Relaxed point defects in IrZn15 (P-6m2)

Each is one defect in a periodic cell, named by the atoms that it adds and removes. Nearby atoms may have rearranged, and its site needn't be the most stable one. Unless it was free, the lattice is the bulk crystal's, which may come from another functional.

One interstitial He atom (HeIr4Zn60), relaxed in r2SCAN with the lattice free:
65
Lattice="-0.0006 0.0002 -9.7151 -10.4996 -0.0001 0.0003 -5.2498 9.093 0.0006" pbc="T T T"
Zn -6.52 2.293 -9.69
Zn -3.977 2.293 -9.69
Zn -11.85 6.842 -9.69
Zn -9.147 6.842 -9.69
Zn -13.122 9.044 -9.69
Zn -7.875 9.044 -9.69
Ir -10.499 9.091 -9.631
He -10.499 3.029 -8.487
Zn -9.221 0.808 -7.456
Zn -1.277 0.808 -7.456
Zn -7.937 3.032 -7.456
Zn -2.561 3.032 -7.457
Zn -11.783 5.245 -7.456
Zn -9.214 5.245 -7.456
Zn -6.57 5.296 -7.462
Zn -3.927 5.296 -7.462
Zn -5.248 7.586 -7.462
Zn -6.578 0.765 -7.39
Zn -3.919 0.765 -7.39
Zn -10.499 7.555 -7.39
Zn -5.249 3.05 -7.179
Zn -13.142 7.564 -7.178
Zn -7.855 7.564 -7.179
Zn -10.499 3.028 -6.444
Zn -7.87 0.024 -5.023
Zn -2.627 0.024 -5.024
Zn -6.582 2.254 -5.023
Zn -3.914 2.254 -5.023
Zn -11.786 6.806 -5.022
Zn -9.21 6.806 -5.023
Zn -10.498 0.024 -4.931
Zn -13.099 4.53 -4.932
Zn -7.897 4.53 -4.931
Zn -5.248 4.573 -4.939
Zn -6.535 6.802 -4.939
Zn -3.961 6.802 -4.937
Zn -10.498 9.09 -4.692
Zn -9.111 2.228 -4.501
Zn -1.386 2.227 -4.5
Zn -10.498 4.63 -4.5
Zn -5.248 2.999 -2.818
Zn -13.097 7.59 -2.817
Zn -7.899 7.59 -2.818
Zn -10.498 3.029 -2.417
Zn -9.163 0.665 -2.349
Zn -1.334 0.665 -2.349
Zn -7.784 3.054 -2.348
Zn -2.713 3.054 -2.349
Zn -6.542 5.313 -2.325
Zn -3.955 5.313 -2.325
Zn -11.877 5.367 -2.349
Zn -9.119 5.367 -2.348
Zn -5.248 7.553 -2.325
Zn -6.546 0.747 -2.232
Zn -3.95 0.747 -2.232
Zn -10.498 7.592 -2.232
Zn -9.103 2.223 -0.248
Zn -1.394 2.223 -0.249
Zn -10.498 4.64 -0.248
Ir -10.498 0.019 -0.027
Ir -13.104 4.533 -0.028
Ir -7.892 4.533 -0.027
Zn -5.248 4.531 -0.043
Zn -14.424 6.823 -0.043
Zn -6.571 6.823 -0.043
